Relaxed point defects in ZnAlON (Pmc21)

Each is one defect in a periodic cell, named by the atoms that it adds and removes. Nearby atoms may have rearranged, and its site needn't be the most stable one. Unless it was free, the lattice is the bulk crystal's, which may come from another functional.

N in place of one Zn atom (Al16N17O16Zn15, charge +3), loosely relaxed in r2SCAN:
64
Lattice="-6.2911 5.5144 5.0848 -6.2911 5.5144 -5.0848 -6.2911 -5.5144 5.0848" pbc="T T T"
Zn -6.289 4.229 -2.331
O -10.904 2.022 -0.807
O -7.841 2.013 -0.807
O -4.737 2.012 -0.807
O -11.075 7.585 -0.815
N -9.442 4.492 -0.594
N -6.29 4.502 -0.474
Zn -9.456 0.884 -0.055
Zn -3.122 0.882 -0.055
Al -11.024 3.652 -0.122
Al -7.914 3.655 -0.066
Al -4.665 3.654 -0.066
Zn -6.289 0.843 -0.022
Zn -12.58 6.316 0.002
Zn -9.42 6.326 -0.002
Al -10.784 9.096 0.016
N -12.577 0.243 0.659
N -12.581 0.957 1.623
O -14.124 3.525 1.714
O -11.037 3.526 1.714
O -7.864 3.535 1.765
O -4.714 3.536 1.765
O -14.136 9.041 1.768
O -11.024 9.041 1.768
N -9.393 1.03 1.922
N -6.288 1.046 1.922
N -3.185 1.03 1.922
N -12.58 6.587 1.938
N -9.422 6.584 1.917
Zn -6.289 4.719 2.071
Zn -6.289 -0.826 2.511
Al -7.824 1.846 2.456
Al -4.754 1.847 2.457
Al -14.352 1.962 2.466
Al -10.808 1.963 2.466
Zn -12.58 4.709 2.514
Zn -9.439 4.724 2.508
Al -14.168 7.314 2.482
Al -10.991 7.314 2.482
Zn -9.339 -0.821 2.557
Zn -3.24 -0.82 2.558
O -14.111 2.007 4.218
O -11.049 2.007 4.218
O -7.965 -3.494 4.279
O -7.795 2.069 4.269
N -9.428 -1.024 4.49
N -6.289 -1.034 4.457
N -15.692 4.497 4.462
N -12.581 4.497 4.455
N -9.469 4.496 4.461
N -6.282 4.901 4.928
Al -7.845 -1.863 4.962
Al -14.114 3.69 5.003
Al -11.048 3.691 5.003
Zn -9.451 0.809 5.083
Zn -12.581 0.917 5.068
Al -8.09 3.576 5.102
O -14.155 3.523 6.805
O -11.005 3.524 6.804
N -12.58 1.084 7.039
N -9.446 1.07 7.001
Zn -9.428 -0.791 7.593
Al -14.153 1.867 7.597
Al -11.007 1.867 7.596

N in place of one Zn atom (Al16N17O16Zn15, charge -1), loosely relaxed in r2SCAN:
64
Lattice="-6.2911 5.5144 5.0848 -6.2911 5.5144 -5.0848 -6.2911 -5.5144 5.0848" pbc="T T T"
Zn -6.287 4.559 -2.466
O -7.849 2.006 -0.77
O -4.776 2.044 -0.792
O -10.846 2.074 -0.846
O -11.034 7.592 -0.803
N -9.427 4.503 -0.568
N -6.297 4.477 -0.536
Al -11.013 3.663 -0.108
Zn -9.474 0.858 -0.045
Zn -6.218 0.857 -0.009
Al -7.866 3.675 -0.033
Al -4.712 3.678 -0.047
Zn -12.563 6.37 -0.008
Zn -9.429 6.383 -0.05
Al -10.949 9.223 0.003
Zn -2.623 0.715 0.054
N -0.504 0.379 0.299
N -12.614 0.785 1.74
O -14.113 3.47 1.711
O -11.05 3.47 1.706
O -7.835 3.552 1.796
O -4.729 3.558 1.786
O -14.181 9.009 1.812
O -10.946 9.026 1.8
N -9.407 1.038 1.931
N -9.441 6.549 1.894
N -3.153 1.035 1.964
N -6.283 1.064 1.955
N -12.571 6.575 1.952
Al -11.037 1.764 2.32
Al -14.133 1.783 2.407
Zn -6.287 -0.824 2.5
Al -7.853 1.867 2.476
Al -4.71 1.87 2.456
Zn -12.566 4.68 2.491
Zn -9.435 4.692 2.525
Al -14.155 7.34 2.507
Al -10.981 7.347 2.516
Zn -9.394 -0.83 2.572
Zn -3.176 -0.842 2.551
Zn -6.273 4.799 2.743
O -8.162 -3.285 4.121
O -14.087 1.999 4.219
O -11.095 1.979 4.164
O -7.826 2.033 4.299
N -6.289 -1.016 4.467
N -9.47 -0.935 4.54
N -9.422 4.416 4.464
N -15.701 4.479 4.465
N -12.563 4.5 4.45
N -6.27 4.57 4.766
Al -14.122 3.684 4.95
Al -11.013 3.658 4.945
Al -7.889 -1.798 4.976
Zn -12.574 0.822 5.122
Zn -9.469 0.923 5.064
Al -7.866 3.682 5.1
O -14.141 3.545 6.755
O -11.014 3.513 6.774
N -9.436 1.057 7.024
N -12.59 1.073 7.065
Al -14.183 1.89 7.527
Zn -9.436 -0.828 7.589
Al -11.006 1.867 7.582

N in place of one Zn atom (Al16N17O16Zn15, charge -3), loosely relaxed in r2SCAN:
64
Lattice="-6.2911 5.5144 5.0848 -6.2911 5.5144 -5.0848 -6.2911 -5.5144 5.0848" pbc="T T T"
N -6.666 5.208 -4.732
Zn -6.306 4.803 -2.8
Zn -9.394 4.672 -2.54
O -10.957 2.086 -0.887
O -10.973 7.458 -0.854
O -7.906 1.938 -0.765
O -4.792 2.005 -0.827
N -6.317 4.399 -0.685
N -9.443 4.47 -0.583
Al -7.864 3.641 -0.115
Al -4.752 3.644 -0.135
Al -11.026 3.66 -0.091
Al -10.973 9.132 -0.104
Zn -9.653 0.893 0.007
Zn -6.241 0.865 -0.034
Zn -9.446 6.326 0.003
Zn -2.216 0.631 0.14
O -14.186 3.542 1.734
O -10.999 3.543 1.737
O -7.873 3.514 1.711
O -4.713 3.487 1.695
O -10.937 8.963 1.693
O -14.349 8.859 1.779
N -6.287 1.048 1.94
N -3.074 1.035 1.94
N -9.446 6.554 1.938
N -9.452 1.083 1.963
N -12.601 6.543 1.961
Al -4.677 1.815 2.398
Zn -9.502 -0.802 2.535
Al -7.857 1.864 2.473
Zn -12.577 4.648 2.521
Zn -6.305 4.786 2.473
Al -14.212 7.269 2.519
Al -11.012 7.339 2.495
Zn -6.297 -0.816 2.561
Al -14.188 1.927 2.601
Al -10.967 1.93 2.593
Zn -9.397 4.714 2.575
N -12.577 1.207 2.678
O -7.935 -3.352 4.138
O -7.875 1.939 4.299
N -6.268 4.179 4.302
O -14.401 2.141 4.389
O -10.787 2.116 4.396
N -9.476 -1.014 4.487
N -6.302 -1.003 4.52
N -15.762 4.548 4.506
N -12.578 4.474 4.492
N -9.391 4.489 4.492
Zn -12.583 0.863 4.783
Al -7.893 -1.824 4.984
Al -14.19 3.771 5.04
Al -10.958 3.76 5.046
Zn -9.433 0.835 5.111
Zn -6.29 0.878 5.077
Al -7.85 3.647 5.084
O -14.17 3.603 6.833
O -11.037 3.566 6.848
N -12.61 1.091 6.859
N -9.492 0.975 7.062
Al -14.165 1.889 7.489
Al -11.051 1.854 7.522
Zn -9.518 -0.875 7.626

N in place of one Zn atom (Al16N17O16Zn15, charge +2, atomic moments summing to 0.7 μB), loosely relaxed in r2SCAN:
64
Lattice="-6.2911 5.5144 5.0848 -6.2911 5.5144 -5.0848 -6.2911 -5.5144 5.0848" pbc="T T T"
Zn -6.289 4.261 -2.351
O -10.894 2.037 -0.815
O -7.842 2.015 -0.808
O -4.736 2.014 -0.808
O -11.073 7.608 -0.805
N -9.442 4.508 -0.592
N -6.289 4.501 -0.48
Al -11.02 3.66 -0.116
Al -7.913 3.661 -0.07
Al -4.666 3.66 -0.07
Zn -6.289 0.839 -0.014
Zn -9.462 0.877 -0.049
Zn -3.116 0.876 -0.049
Zn -9.416 6.36 -0.017
Al -10.87 9.177 -0.003
N -12.569 0.197 0.705
N -12.58 0.96 1.708
O -14.127 3.514 1.716
O -11.034 3.515 1.716
O -7.86 3.539 1.762
O -4.718 3.538 1.761
O -14.158 9.036 1.783
O -11.003 9.036 1.782
N -9.392 1.035 1.927
N -3.186 1.034 1.927
N -6.289 1.056 1.935
N -12.58 6.585 1.939
N -9.42 6.572 1.916
Zn -6.288 4.717 2.098
Al -14.271 1.891 2.415
Al -10.89 1.893 2.414
Zn -9.346 -0.824 2.548
Zn -6.289 -0.827 2.504
Zn -3.232 -0.824 2.548
Al -7.835 1.854 2.468
Al -4.743 1.854 2.468
Zn -12.581 4.704 2.513
Zn -9.454 4.711 2.514
Al -14.173 7.32 2.474
Al -10.986 7.32 2.474
O -14.106 2.001 4.199
O -11.055 2.002 4.199
O -7.975 -3.478 4.271
O -7.797 2.094 4.28
N -9.428 -1.007 4.493
N -6.289 -1.028 4.458
N -15.698 4.495 4.469
N -12.581 4.49 4.459
N -9.463 4.495 4.469
Al -7.849 -1.854 4.969
Al -14.127 3.681 4.986
Al -11.035 3.681 4.986
N -6.29 4.767 4.979
Zn -9.453 0.845 5.067
Zn -6.29 0.821 5.077
Zn -12.58 0.917 5.064
Al -8 3.663 5.083
O -14.152 3.517 6.797
O -11.009 3.517 6.797
N -12.581 1.081 7.039
N -9.449 1.058 7.001
Zn -9.416 -0.803 7.599
Al -14.156 1.863 7.595
Al -11.005 1.863 7.593

N in place of one Zn atom (Al16N17O16Zn15, charge -2, atomic moments summing to 0.7 μB), loosely relaxed in r2SCAN:
64
Lattice="-6.2911 5.5144 5.0848 -6.2911 5.5144 -5.0848 -6.2911 -5.5144 5.0848" pbc="T T T"
N -6.695 5.185 -4.746
Zn -6.285 4.786 -2.721
Zn -9.414 4.681 -2.532
O -10.962 2.057 -0.87
O -11.001 7.479 -0.852
O -7.894 1.958 -0.779
O -4.784 2.013 -0.816
N -6.313 4.416 -0.661
N -9.445 4.466 -0.583
Al -11.027 3.643 -0.09
Al -7.864 3.649 -0.109
Al -4.75 3.65 -0.113
Al -10.934 9.115 -0.088
Zn -9.607 0.893 -0.007
Zn -6.237 0.86 -0.045
Zn -9.444 6.323 0.004
Zn -12.566 6.357 0.002
Zn -2.365 0.645 0.128
O -14.189 3.547 1.74
O -10.996 3.544 1.739
O -7.865 3.513 1.721
O -4.737 3.516 1.732
O -14.274 8.923 1.74
O -10.964 8.992 1.706
N -6.281 1.04 1.926
N -3.087 1.044 1.948
N -9.446 6.565 1.937
N -9.448 1.073 1.953
N -12.591 6.553 1.959
Al -7.853 1.843 2.441
Al -4.689 1.823 2.401
Zn -6.338 4.755 2.449
Zn -9.477 -0.803 2.546
Zn -12.581 4.655 2.52
Zn -9.433 4.712 2.539
Al -14.187 7.31 2.502
Al -11.008 7.352 2.502
Zn -6.294 -0.82 2.556
N -12.576 1.2 2.612
Al -14.184 1.927 2.595
Al -10.965 1.922 2.577
O -7.919 -3.397 4.167
O -7.842 1.945 4.267
O -14.379 2.121 4.39
O -10.797 2.098 4.387
N -6.262 4.297 4.399
N -9.466 -1.026 4.497
N -6.3 -1.023 4.511
N -15.751 4.541 4.497
N -12.582 4.471 4.488
N -9.416 4.48 4.467
Zn -12.583 0.879 4.795
Al -7.885 -1.845 4.989
Al -7.932 3.585 5.024
Al -10.981 3.743 5.042
Al -14.183 3.759 5.044
Zn -9.442 0.819 5.111
O -14.167 3.591 6.84
O -11.022 3.563 6.847
N -12.603 1.079 6.882
N -9.467 1.015 7.053
Al -14.158 1.88 7.503
Al -11.045 1.853 7.531
Zn -9.484 -0.843 7.617

N in place of one Al atom (Al15N17O16Zn16, charge +2), loosely relaxed in r2SCAN:
64
Lattice="-6.2911 5.5144 5.0848 -6.2911 5.5144 -5.0848 -6.2911 -5.5144 5.0848" pbc="T T T"
Zn -6.321 4.415 -2.494
O -11.014 2.048 -0.81
O -7.858 2.027 -0.784
O -4.724 2.017 -0.788
O -11.015 7.509 -0.806
N -9.432 4.5 -0.629
N -6.302 4.497 -0.574
Zn -9.443 0.856 -0.535
Al -11.014 3.741 -0.06
Al -7.897 3.703 -0.071
Al -4.724 3.677 -0.061
Al -11.014 9.161 -0.071
Zn -6.291 0.84 -0.012
Zn -3.16 0.84 -0.012
Zn -12.586 6.339 0.011
Zn -9.442 6.339 0.012
O -14.105 3.516 1.74
O -7.921 3.517 1.74
O -11.017 3.714 1.689
O -14.168 9.046 1.745
O -4.723 -1.906 1.773
O -4.723 3.514 1.753
O -11.015 9.049 1.762
N -6.357 1.078 1.949
N -3.088 1.079 1.948
N -12.587 6.593 1.948
N -9.442 6.592 1.95
N -12.2 1.095 2.03
N -9.837 1.115 2.048
N -11.018 1.238 2.098
Zn -6.28 -0.808 2.528
Zn -3.167 -0.805 2.527
Al -4.722 1.834 2.47
Al -14.187 1.946 2.536
Al -7.837 1.949 2.538
Zn -6.307 4.622 2.511
Zn -12.48 4.686 2.54
Zn -9.551 4.682 2.539
Al -11.015 7.331 2.483
Al -14.14 7.366 2.463
Zn -9.418 -1.111 2.595
O -7.876 -3.492 4.302
O -14.107 2.003 4.298
O -7.921 2.004 4.299
N -9.435 -1.017 4.513
N -6.306 -1.015 4.456
N -15.727 4.456 4.53
N -12.58 4.499 4.497
N -9.45 4.5 4.497
N -6.301 4.454 4.529
Zn -6.288 -4.66 4.567
O -11.015 1.939 4.654
Al -7.84 -1.814 5.014
Al -14.121 3.687 5.014
Al -11.015 3.655 5.001
Al -7.908 3.689 5.014
Zn -12.538 0.848 5.143
Zn -9.49 0.851 5.144
O -14.152 3.529 6.831
N -12.594 1.025 7.156
N -9.433 1.026 7.16
Al -11.015 1.921 7.475
Zn -9.427 -0.896 7.593
Al -14.177 1.847 7.55

N in place of one Al atom (Al15N17O16Zn16, charge -2), loosely relaxed in r2SCAN:
64
Lattice="-6.2911 5.5144 5.0848 -6.2911 5.5144 -5.0848 -6.2911 -5.5144 5.0848" pbc="T T T"
Zn -9.373 4.737 -2.568
Zn -6.233 4.737 -2.54
O -11.008 2.059 -0.944
O -7.874 1.993 -0.783
O -4.718 1.981 -0.795
O -11.009 7.483 -0.81
N -6.295 4.433 -0.596
N -9.399 4.506 -0.645
Zn -12.445 0.858 -0.106
Zn -9.576 0.857 -0.104
Al -11.008 3.716 -0.147
Al -7.883 3.668 -0.082
Al -4.718 3.651 -0.081
Al -11.009 9.153 -0.07
Zn -6.334 0.844 -0.017
Zn -3.102 0.844 -0.018
Zn -9.402 6.344 0.011
O -11.006 3.892 1.576
O -14.104 3.514 1.728
O -7.917 3.515 1.729
O -4.718 3.501 1.734
O -14.191 8.998 1.72
O -11.009 9.035 1.747
O -4.719 -1.768 1.861
N -12.331 1.05 1.868
N -9.696 1.054 1.873
N -6.375 1.113 1.938
N -3.064 1.111 1.937
N -12.583 6.597 1.959
N -9.433 6.596 1.959
Al -13.98 1.849 2.429
Al -8.044 1.849 2.431
Zn -9.493 -0.776 2.543
Zn -6.357 -0.776 2.517
Al -4.719 1.835 2.453
Zn -15.693 4.626 2.545
Zn -6.32 4.627 2.543
Zn -12.479 4.667 2.522
Zn -9.528 4.663 2.52
Al -14.162 7.35 2.48
Al -11.007 7.369 2.466
N -11.014 1.262 2.64
O -14.071 1.986 4.244
O -7.947 1.986 4.245
O -7.852 -3.522 4.3
N -6.328 -1.009 4.441
N -9.433 -1.083 4.487
N -15.722 4.426 4.503
N -6.295 4.425 4.5
N -12.572 4.482 4.49
N -9.445 4.482 4.491
Al -7.844 -1.847 5.003
Al -14.129 3.648 5.001
Al -7.887 3.648 5.002
Zn -12.547 0.795 5.083
Zn -9.462 0.789 5.089
Zn -6.326 0.829 5.097
Al -11.008 3.717 5.095
O -11.003 1.974 5.247
O -14.116 3.482 6.803
N -12.627 0.973 7.1
N -9.389 0.973 7.103
Al -11.008 1.895 7.276
Al -14.145 1.835 7.564

N in place of one Al atom (Al15N17O16Zn16, charge -4), loosely relaxed in r2SCAN:
64
Lattice="-6.2911 5.5144 5.0848 -6.2911 5.5144 -5.0848 -6.2911 -5.5144 5.0848" pbc="T T T"
Zn -6.184 4.829 -2.498
Zn -9.434 4.696 -2.434
O -10.745 2.151 -1.184
O -7.74 2.075 -0.855
O -4.665 2.024 -0.791
O -10.98 7.456 -0.738
N -9.479 4.423 -0.504
N -6.296 4.49 -0.532
Al -4.725 3.649 -0.075
Al -7.888 3.65 -0.074
Zn -3.207 0.851 0.048
Zn -12.54 6.237 0.033
Al -11.069 9.123 -0.042
Al -11.13 3.365 0.141
Zn -9.459 6.26 0.057
Zn -10.048 0.808 0.23
Zn -6.895 0.691 0.289
N -11.803 1.608 0.901
N -8.737 0.715 1.594
O -4.646 3.53 1.745
O -14.189 9.055 1.746
O -4.709 -1.791 1.754
O -14.169 3.534 1.765
O -7.828 3.507 1.755
O -10.994 3.966 1.816
O -11.031 9.064 1.773
N -12.563 6.633 1.932
N -3.035 1.064 2
N -9.434 6.625 1.963
N -6.1 1.099 2.063
N -12.428 1.171 2.165
Al -7.722 1.85 2.5
Al -14.05 1.889 2.516
Al -4.574 1.882 2.525
Zn -6.258 4.589 2.454
Al -14.13 7.394 2.479
Al -11.007 7.391 2.513
Zn -9.36 -0.764 2.563
Zn -6.247 -0.797 2.612
Zn -9.439 4.719 2.555
Zn -15.682 4.755 2.609
Zn -12.545 4.752 2.589
O -7.993 -3.519 4.264
O -14.18 1.986 4.339
O -7.916 1.982 4.285
N -6.351 4.313 4.426
Zn -6.286 -4.753 4.503
N -9.449 -1.07 4.476
N -6.321 -1.122 4.524
N -15.83 4.405 4.498
N -12.682 4.49 4.529
N -9.462 4.504 4.514
Al -7.881 -1.89 5.038
Zn -9.421 0.803 5.016
O -11.009 1.985 4.991
Al -7.932 3.643 5.032
Al -14.237 3.668 5.048
Al -11.066 3.743 5.021
Zn -12.591 0.863 5.074
O -14.079 3.467 6.831
N -9.323 1.008 6.961
N -12.583 1.008 7.155
Al -10.92 1.925 7.252
Al -14.163 1.855 7.556

N in place of one Al atom (Al15N17O16Zn16, charge +1, atomic moments summing to 0.8 μB), loosely relaxed in r2SCAN:
64
Lattice="-6.2911 5.5144 5.0848 -6.2911 5.5144 -5.0848 -6.2911 -5.5144 5.0848" pbc="T T T"
Zn -6.267 4.535 -2.544
O -11.014 2.039 -0.793
O -7.895 2.004 -0.765
O -4.724 1.996 -0.785
O -11.013 7.495 -0.813
N -9.427 4.502 -0.641
N -6.301 4.477 -0.595
Zn -9.474 0.844 -0.3
Al -7.892 3.698 -0.08
Al -4.724 3.667 -0.071
Al -11.014 3.753 -0.082
Al -11.014 9.145 -0.077
Zn -6.3 0.834 -0.005
Zn -3.149 0.833 -0.005
Zn -9.42 6.347 0.005
O -14.097 3.52 1.732
O -7.929 3.52 1.733
O -4.723 3.512 1.747
O -11.013 3.785 1.668
O -14.151 9.046 1.75
O -11.016 9.012 1.743
O -4.724 -1.926 1.781
N -12.201 1.02 1.985
N -9.827 1.019 1.985
N -6.385 1.089 1.951
N -3.061 1.089 1.951
N -12.597 6.591 1.954
N -9.431 6.592 1.954
N -11.014 1.467 2.135
Zn -9.473 -0.98 2.541
Zn -6.3 -0.805 2.511
Zn -3.148 -0.806 2.511
Al -4.723 1.832 2.46
Al -14.08 1.913 2.499
Al -7.949 1.913 2.499
Zn -6.315 4.641 2.524
Zn -12.501 4.691 2.543
Zn -9.525 4.693 2.544
Al -11.015 7.332 2.479
Al -14.156 7.368 2.48
O -7.843 -3.511 4.32
O -14.099 1.994 4.282
O -7.93 1.994 4.281
N -6.31 -1.012 4.444
N -9.438 -1.038 4.49
N -15.728 4.447 4.52
N -6.3 4.446 4.52
N -12.58 4.487 4.503
N -9.449 4.487 4.504
O -11.014 1.932 4.625
Zn -6.263 -4.67 4.786
Al -7.846 -1.817 5.003
Al -11.015 3.639 5.01
Al -14.126 3.667 5.014
Al -7.902 3.666 5.014
Zn -12.533 0.834 5.132
Zn -9.497 0.832 5.133
Zn -6.315 0.834 5.089
O -14.17 3.533 6.834
N -12.594 1.029 7.125
N -9.435 1.027 7.126
Al -11.014 1.895 7.508
Zn -9.42 -0.877 7.609
Al -14.164 1.854 7.564

N in place of one Al atom (Al15N17O16Zn16, charge -1, atomic moments summing to 0.7 μB), loosely relaxed in r2SCAN:
64
Lattice="-6.2911 5.5144 5.0848 -6.2911 5.5144 -5.0848 -6.2911 -5.5144 5.0848" pbc="T T T"
Zn -6.275 4.638 -2.575
Zn -9.396 4.743 -2.55
O -11.009 2.068 -0.94
O -7.887 1.996 -0.769
O -4.718 1.987 -0.787
O -11.009 7.483 -0.819
N -6.296 4.448 -0.614
N -9.407 4.512 -0.627
Zn -9.575 0.858 -0.151
Al -11.009 3.714 -0.121
Al -7.883 3.677 -0.077
Al -4.718 3.662 -0.083
Al -11.009 9.146 -0.08
Zn -6.327 0.842 -0.013
Zn -3.109 0.842 -0.013
Zn -9.407 6.354 0.01
O -11.008 3.801 1.624
O -14.089 3.512 1.732
O -7.928 3.512 1.733
O -4.717 3.51 1.732
O -14.163 9.03 1.736
O -11.009 9.027 1.742
O -4.718 -1.783 1.853
N -12.257 1.029 1.862
N -9.76 1.03 1.862
N -6.391 1.11 1.944
N -3.043 1.11 1.944
N -12.583 6.602 1.957
N -9.434 6.602 1.957
Al -4.717 1.837 2.446
Al -13.973 1.861 2.449
Al -8.043 1.861 2.449
Zn -9.452 -0.876 2.509
Zn -6.331 -0.771 2.535
N -11.008 1.271 2.536
Zn -15.69 4.638 2.548
Zn -6.325 4.638 2.547
Zn -12.482 4.68 2.515
Zn -9.534 4.68 2.516
Al -14.154 7.359 2.493
Al -11.009 7.361 2.476
O -7.839 -3.519 4.316
O -14.064 1.988 4.254
O -7.953 1.988 4.254
N -9.432 -1.066 4.47
N -6.319 -1.003 4.458
N -15.722 4.429 4.507
N -6.296 4.428 4.507
N -12.571 4.487 4.49
N -9.447 4.487 4.491
Zn -6.151 -4.658 4.934
Al -7.844 -1.837 5.007
Al -14.125 3.657 4.998
Al -7.893 3.656 4.998
Zn -12.574 0.792 5.116
Zn -9.443 0.792 5.115
Zn -6.321 0.84 5.095
Al -11.009 3.71 5.087
O -11.009 1.966 5.187
O -14.145 3.516 6.82
N -12.631 0.991 7.109
N -9.387 0.991 7.108
Al -11.008 1.9 7.282
Al -14.154 1.844 7.578

N in place of one Al atom (Al15N17O16Zn16, charge -3, atomic moments summing to 0.7 μB), loosely relaxed in r2SCAN:
64
Lattice="-6.2911 5.5144 5.0848 -6.2911 5.5144 -5.0848 -6.2911 -5.5144 5.0848" pbc="T T T"
Zn -9.441 4.7 -2.453
Zn -6.241 4.715 -2.517
O -10.84 2.114 -1.116
O -7.764 2.069 -0.85
O -4.646 2.027 -0.789
O -10.978 7.462 -0.742
N -9.478 4.421 -0.523
N -6.297 4.486 -0.543
Al -7.887 3.647 -0.068
Al -4.718 3.652 -0.074
Zn -3.199 0.854 0.041
Zn -12.552 6.273 0.026
Al -11.055 9.126 -0.045
Al -11.103 3.459 0.109
Zn -9.464 6.261 0.06
Zn -10.01 0.763 0.206
Zn -6.876 0.703 0.282
N -11.823 1.544 1.01
N -8.786 0.742 1.626
O -4.648 3.534 1.747
O -4.705 -1.824 1.757
O -14.161 3.549 1.768
O -7.828 3.515 1.758
O -10.984 3.918 1.815
O -14.158 9.07 1.758
O -11.016 9.061 1.772
N -12.555 6.631 1.938
N -12.563 1.075 2.046
N -3.044 1.063 2
N -9.424 6.611 1.97
N -6.115 1.099 2.062
Al -14.111 1.93 2.537
Al -7.735 1.857 2.506
Al -4.588 1.883 2.52
Zn -6.26 4.579 2.46
Al -14.123 7.391 2.481
Al -10.995 7.386 2.517
Zn -9.356 -0.778 2.568
Zn -6.246 -0.793 2.605
Zn -9.439 4.707 2.566
Zn -15.686 4.762 2.593
Zn -12.525 4.756 2.594
O -7.919 -3.521 4.284
O -14.167 1.989 4.344
O -7.892 2 4.299
Zn -6.219 -4.702 4.432
N -6.328 4.359 4.446
N -9.441 -1.061 4.487
N -6.313 -1.099 4.525
N -15.814 4.41 4.489
N -12.67 4.496 4.533
N -9.456 4.503 4.525
O -11.03 1.974 4.883
Al -7.874 -1.869 5.039
Zn -9.428 0.824 5.013
Al -11.059 3.727 5.015
Al -7.912 3.666 5.034
Zn -12.593 0.845 5.102
Al -14.222 3.673 5.052
O -14.081 3.474 6.838
N -9.337 1.036 6.97
N -12.576 1.008 7.155
Al -10.927 1.923 7.285
Al -14.16 1.858 7.559

Zn in place of one O atom (Al16N16O15Zn17, charge +2), relaxed in r2SCAN:
64
Lattice="-6.2911 5.5144 5.0848 -6.2911 5.5144 -5.0848 -6.2911 -5.5144 5.0848" pbc="T T T"
Zn -9.385 4.729 -2.582
Zn -6.282 4.669 -2.538
O -4.718 2.013 -0.779
O -11.009 7.502 -0.775
O -7.827 2.022 -0.748
O -11.014 2.078 -0.576
N -6.283 4.5 -0.566
N -9.378 4.552 -0.64
Al -11.011 3.948 -0.201
Zn -9.115 0.692 -0.059
Zn -6.219 0.831 0.007
Zn -3.215 0.832 0.009
Al -7.864 3.704 -0.049
Al -4.718 3.675 -0.04
Zn -12.602 6.401 0.021
Zn -9.419 6.399 0.021
Al -11.008 9.161 -0.038
Al -11.003 1.907 1.267
O -11.008 3.651 1.589
O -4.718 -2 1.849
O -14.118 3.542 1.767
O -7.899 3.544 1.766
O -4.719 3.538 1.776
O -14.146 9.041 1.775
O -11.008 9.055 1.781
N -12.502 1.086 1.946
N -9.505 1.083 1.934
N -6.314 1.092 1.949
N -3.119 1.092 1.951
N -12.582 6.567 1.981
N -9.437 6.567 1.981
Zn -9.446 -0.839 2.55
Zn -6.343 -0.785 2.502
Al -14.124 1.877 2.492
Al -7.892 1.877 2.49
Al -4.718 1.857 2.489
Al -14.129 7.382 2.521
Al -11.009 7.37 2.487
Zn -15.724 4.637 2.564
Zn -6.295 4.634 2.57
Zn -12.557 4.684 2.565
Zn -9.462 4.684 2.566
Zn -11.029 1.408 3.611
O -7.9 -3.491 4.342
O -14.102 1.954 4.315
O -7.915 1.958 4.313
N -6.351 -0.96 4.444
N -9.446 -1.013 4.52
N -15.702 4.394 4.519
N -12.562 4.439 4.529
N -9.456 4.442 4.53
N -6.314 4.397 4.525
Zn -6.601 -4.814 5.023
Al -7.865 -1.806 5.037
Al -14.124 3.61 5.042
Al -7.893 3.612 5.042
Al -11.008 3.668 5.122
Zn -12.647 0.785 5.296
Zn -9.39 0.799 5.278
O -14.165 3.526 6.86
N -12.587 1.049 7.212
N -9.436 1.05 7.202
Al -14.184 1.871 7.612
Al -11.01 1.859 7.698

Zn in place of one O atom (Al16N16O15Zn17, charge +4), loosely relaxed in r2SCAN:
64
Lattice="-6.2911 5.5144 5.0848 -6.2911 5.5144 -5.0848 -6.2911 -5.5144 5.0848" pbc="T T T"
Zn -6.422 4.555 -2.705
Zn -9.395 4.765 -2.534
O -4.718 2.022 -0.774
O -11.009 7.522 -0.786
O -7.833 2.052 -0.746
N -9.382 4.567 -0.61
N -6.234 4.566 -0.649
O -11.016 2.06 -0.524
Al -11.013 3.927 -0.165
Zn -9.205 0.759 -0.067
Al -7.861 3.725 -0.054
Zn -6.271 0.88 -0.001
Zn -3.164 0.88 0.001
Al -4.72 3.651 -0.021
Zn -12.556 6.426 0.024
Zn -9.462 6.425 0.023
Al -11.009 9.174 -0.043
Al -11.007 1.95 1.46
O -11.01 3.689 1.634
O -14.142 3.55 1.754
O -7.877 3.551 1.754
O -4.718 3.553 1.773
O -14.225 9.019 1.752
O -11.009 9.058 1.778
O -4.719 -1.972 1.865
N -6.315 1.099 1.943
N -3.118 1.098 1.945
N -12.502 1.04 2.001
N -9.509 1.041 1.994
N -12.591 6.595 1.979
N -9.427 6.596 1.979
Zn -9.307 -0.958 2.382
Al -14.123 1.881 2.493
Al -7.892 1.882 2.492
Al -4.717 1.863 2.48
Zn -12.569 4.71 2.544
Zn -9.451 4.712 2.543
Al -14.142 7.381 2.53
Al -11.009 7.374 2.491
Zn -6.334 -0.749 2.55
Zn -15.734 4.637 2.599
Zn -6.285 4.635 2.599
Zn -11.011 0.408 3.477
O -7.896 -3.461 4.34
O -14.093 1.974 4.314
O -7.924 1.975 4.313
N -9.5 -0.946 4.436
N -6.351 -0.945 4.474
N -12.568 4.472 4.502
N -9.452 4.473 4.501
N -15.699 4.426 4.552
N -6.319 4.427 4.554
Zn -6.51 -4.75 5.007
Al -7.871 -1.787 5.031
Al -14.11 3.633 5.022
Al -7.909 3.635 5.021
Al -11.009 4 5.236
Zn -12.865 0.757 5.329
Zn -9.156 0.761 5.325
O -14.086 3.505 6.837
N -12.571 1.048 7.19
N -9.448 1.048 7.187
Al -14.169 1.868 7.616
Al -11.009 1.875 7.699
